Relaxed structures from a DFT study of NiAl (Pm-3m); in tension along [110]

They can include metastable forms, forms that only their symmetry keeps from distorting, and reference structures, such as a clean host or a free molecule. Many lattices were held, and may come from another functional.

The crystal (NiAl), relaxed in r2SCAN with its tensile strain held at 1% and its other strains free:
{"group": "Cmmm", "cell": {"a": 4.051, "b": 4.086, "c": 2.84}, "sites": [["Al", "2c", 0, 0.5, 0.5], ["Ni", "2a", 0, 0, 0]]}

The crystal (NiAl), relaxed in r2SCAN with its tensile strain held at 2.5% and its other strains free:
{"group": "Cmmm", "cell": {"a": 4.059, "b": 4.146, "c": 2.814}, "sites": [["Al", "2c", 0, 0.5, 0.5], ["Ni", "2a", 0, 0, 0]]}

The crystal (NiAl), relaxed in r2SCAN with its tensile strain held at 5% and its other strains free:
{"group": "Cmmm", "cell": {"a": 4.07, "b": 4.248, "c": 2.776}, "sites": [["Al", "2c", 0, 0.5, 0.5], ["Ni", "2a", 0, 0, 0]]}

The crystal (NiAl), relaxed in r2SCAN with its tensile strain held at 7.5% and its other strains free:
{"group": "Cmmm", "cell": {"a": 4.078, "b": 4.349, "c": 2.746}, "sites": [["Al", "2c", 0, 0.5, 0.5], ["Ni", "2a", 0, 0, 0]]}

The crystal (NiAl), relaxed in r2SCAN with its tensile strain held at 10% and its other strains free:
{"group": "Cmmm", "cell": {"a": 4.082, "b": 4.45, "c": 2.721}, "sites": [["Al", "2c", 0, 0.5, 0.5], ["Ni", "2a", 0, 0, 0]]}

The crystal (NiAl), relaxed in r2SCAN with its tensile strain held at 12.5% and its other strains free:
{"group": "Cmmm", "cell": {"a": 4.084, "b": 4.551, "c": 2.699}, "sites": [["Al", "2c", 0, 0.5, 0.5], ["Ni", "2a", 0, 0, 0]]}

The crystal (NiAl), relaxed in r2SCAN with its tensile strain held at 15% and its other strains free:
{"group": "Cmmm", "cell": {"a": 4.085, "b": 4.652, "c": 2.681}, "sites": [["Al", "2c", 0, 0.5, 0.5], ["Ni", "2a", 0, 0, 0]]}

The crystal (NiAl), relaxed in r2SCAN with its tensile strain held at 17.5% and its other strains free:
{"group": "Cmmm", "cell": {"a": 4.082, "b": 4.753, "c": 2.667}, "sites": [["Al", "2c", 0, 0.5, 0.5], ["Ni", "2a", 0, 0, 0]]}

The crystal (NiAl), relaxed in r2SCAN with its tensile strain held at 20% and its other strains free:
{"group": "Cmmm", "cell": {"a": 4.078, "b": 4.854, "c": 2.656}, "sites": [["Al", "2c", 0, 0.5, 0.5], ["Ni", "2a", 0, 0, 0]]}

The crystal (NiAl), relaxed in r2SCAN with its tensile strain held at 25% and its other strains free:
{"group": "Cmmm", "cell": {"a": 4.066, "b": 5.057, "c": 2.637}, "sites": [["Al", "2c", 0, 0.5, 0.5], ["Ni", "2a", 0, 0, 0]]}

The crystal (NiAl), relaxed in r2SCAN with its tensile strain held at 27.5% and its other strains free:
{"group": "Cmmm", "cell": {"a": 4.058, "b": 5.158, "c": 2.63}, "sites": [["Al", "2c", 0, 0.5, 0.5], ["Ni", "2a", 0, 0, 0]]}

The crystal (NiAl), relaxed in r2SCAN with its tensile strain held at 22.5% and its other strains free:
{"group": "Cmmm", "cell": {"a": 4.074, "b": 4.955, "c": 2.645}, "sites": [["Al", "2c", 0, 0.5, 0.5], ["Ni", "2a", 0, 0, 0]]}

The crystal (NiAl), relaxed in PBEsol with its tensile strain held at 1% and its other strains free:
{"group": "Cmmm", "cell": {"a": 4.056, "b": 4.091, "c": 2.843}, "sites": [["Al", "2c", 0, 0.5, 0.5], ["Ni", "2a", 0, 0, 0]]}

The crystal (NiAl), relaxed in PBEsol with its tensile strain held at 2.5% and its other strains free:
{"group": "Cmmm", "cell": {"a": 4.064, "b": 4.152, "c": 2.816}, "sites": [["Al", "2c", 0, 0.5, 0.5], ["Ni", "2a", 0, 0, 0]]}

The crystal (NiAl), relaxed in PBEsol with its tensile strain held at 5% and its other strains free:
{"group": "Cmmm", "cell": {"a": 4.071, "b": 4.253, "c": 2.78}, "sites": [["Al", "2c", 0, 0.5, 0.5], ["Ni", "2a", 0, 0, 0]]}

The crystal (NiAl), relaxed in PBEsol with its tensile strain held at 7.5% and its other strains free:
{"group": "Cmmm", "cell": {"a": 4.079, "b": 4.355, "c": 2.747}, "sites": [["Al", "2c", 0, 0.5, 0.5], ["Ni", "2a", 0, 0, 0]]}

The crystal (NiAl), relaxed in PBEsol with its tensile strain held at 10% and its other strains free:
{"group": "Cmmm", "cell": {"a": 4.081, "b": 4.456, "c": 2.725}, "sites": [["Al", "2c", 0, 0.5, 0.5], ["Ni", "2a", 0, 0, 0]]}

The crystal (NiAl), relaxed in PBEsol with its tensile strain held at 12.5% and its other strains free:
{"group": "Cmmm", "cell": {"a": 4.085, "b": 4.557, "c": 2.7}, "sites": [["Al", "2c", 0, 0.5, 0.5], ["Ni", "2a", 0, 0, 0]]}

The crystal (NiAl), relaxed in PBEsol with its tensile strain held at 15% and its other strains free:
{"group": "Cmmm", "cell": {"a": 4.084, "b": 4.658, "c": 2.682}, "sites": [["Al", "2c", 0, 0.5, 0.5], ["Ni", "2a", 0, 0, 0]]}

The crystal (NiAl), relaxed in PBEsol with its tensile strain held at 17.5% and its other strains free:
{"group": "Cmmm", "cell": {"a": 4.084, "b": 4.76, "c": 2.667}, "sites": [["Al", "2c", 0, 0.5, 0.5], ["Ni", "2a", 0, 0, 0]]}

The crystal (NiAl), relaxed in PBEsol with its tensile strain held at 22.5% and its other strains free:
{"group": "Cmmm", "cell": {"a": 4.075, "b": 4.962, "c": 2.64}, "sites": [["Al", "2c", 0, 0.5, 0.5], ["Ni", "2a", 0, 0, 0]]}

The crystal (NiAl), relaxed in PBEsol with its tensile strain held at 25% and its other strains free:
{"group": "Cmmm", "cell": {"a": 4.067, "b": 5.063, "c": 2.63}, "sites": [["Al", "2c", 0, 0.5, 0.5], ["Ni", "2a", 0, 0, 0]]}

The crystal (NiAl), relaxed in PBEsol with its tensile strain held at 27.5% and its other strains free:
{"group": "Cmmm", "cell": {"a": 4.056, "b": 5.165, "c": 2.627}, "sites": [["Al", "2c", 0, 0.5, 0.5], ["Ni", "2a", 0, 0, 0]]}

The crystal (NiAl), relaxed in PBEsol with its tensile strain held at 20% and its other strains free:
{"group": "Cmmm", "cell": {"a": 4.08, "b": 4.861, "c": 2.652}, "sites": [["Al", "2c", 0, 0.5, 0.5], ["Ni", "2a", 0, 0, 0]]}

The crystal (NiAl), relaxed in RPBE with its tensile strain held at 1% and its other strains free:
{"group": "Cmmm", "cell": {"a": 4.13, "b": 4.165, "c": 2.895}, "sites": [["Al", "2c", 0, 0.5, 0.5], ["Ni", "2a", 0, 0, 0]]}

The crystal (NiAl), relaxed in RPBE with its tensile strain held at 2.5% and its other strains free:
{"group": "Cmmm", "cell": {"a": 4.138, "b": 4.227, "c": 2.867}, "sites": [["Al", "2c", 0, 0.5, 0.5], ["Ni", "2a", 0, 0, 0]]}

The crystal (NiAl), relaxed in RPBE with its tensile strain held at 5% and its other strains free:
{"group": "Cmmm", "cell": {"a": 4.147, "b": 4.33, "c": 2.829}, "sites": [["Al", "2c", 0, 0.5, 0.5], ["Ni", "2a", 0, 0, 0]]}

The crystal (NiAl), relaxed in RPBE with its tensile strain held at 7.5% and its other strains free:
{"group": "Cmmm", "cell": {"a": 4.155, "b": 4.433, "c": 2.796}, "sites": [["Al", "2c", 0, 0.5, 0.5], ["Ni", "2a", 0, 0, 0]]}

The crystal (NiAl), relaxed in RPBE with its tensile strain held at 10% and its other strains free:
{"group": "Cmmm", "cell": {"a": 4.158, "b": 4.536, "c": 2.773}, "sites": [["Al", "2c", 0, 0.5, 0.5], ["Ni", "2a", 0, 0, 0]]}

The crystal (NiAl), relaxed in RPBE with its tensile strain held at 12.5% and its other strains free:
{"group": "Cmmm", "cell": {"a": 4.163, "b": 4.639, "c": 2.747}, "sites": [["Al", "2c", 0, 0.5, 0.5], ["Ni", "2a", 0, 0, 0]]}

The crystal (NiAl), relaxed in RPBE with its tensile strain held at 15% and its other strains free:
{"group": "Cmmm", "cell": {"a": 4.161, "b": 4.742, "c": 2.73}, "sites": [["Al", "2c", 0, 0.5, 0.5], ["Ni", "2a", 0, 0, 0]]}

The crystal (NiAl), relaxed in RPBE with its tensile strain held at 17.5% and its other strains free:
{"group": "Cmmm", "cell": {"a": 4.159, "b": 4.845, "c": 2.714}, "sites": [["Al", "2c", 0, 0.5, 0.5], ["Ni", "2a", 0, 0, 0]]}

The crystal (NiAl), relaxed in RPBE with its tensile strain held at 22.5% and its other strains free:
{"group": "Cmmm", "cell": {"a": 4.147, "b": 5.051, "c": 2.69}, "sites": [["Al", "2c", 0, 0.5, 0.5], ["Ni", "2a", 0, 0, 0]]}

The crystal (NiAl), relaxed in RPBE with its tensile strain held at 25% and its other strains free:
{"group": "Cmmm", "cell": {"a": 4.139, "b": 5.154, "c": 2.68}, "sites": [["Al", "2c", 0, 0.5, 0.5], ["Ni", "2a", 0, 0, 0]]}

The crystal (NiAl), relaxed in RPBE with its tensile strain held at 20% and its other strains free:
{"group": "Cmmm", "cell": {"a": 4.156, "b": 4.948, "c": 2.699}, "sites": [["Al", "2c", 0, 0.5, 0.5], ["Ni", "2a", 0, 0, 0]]}
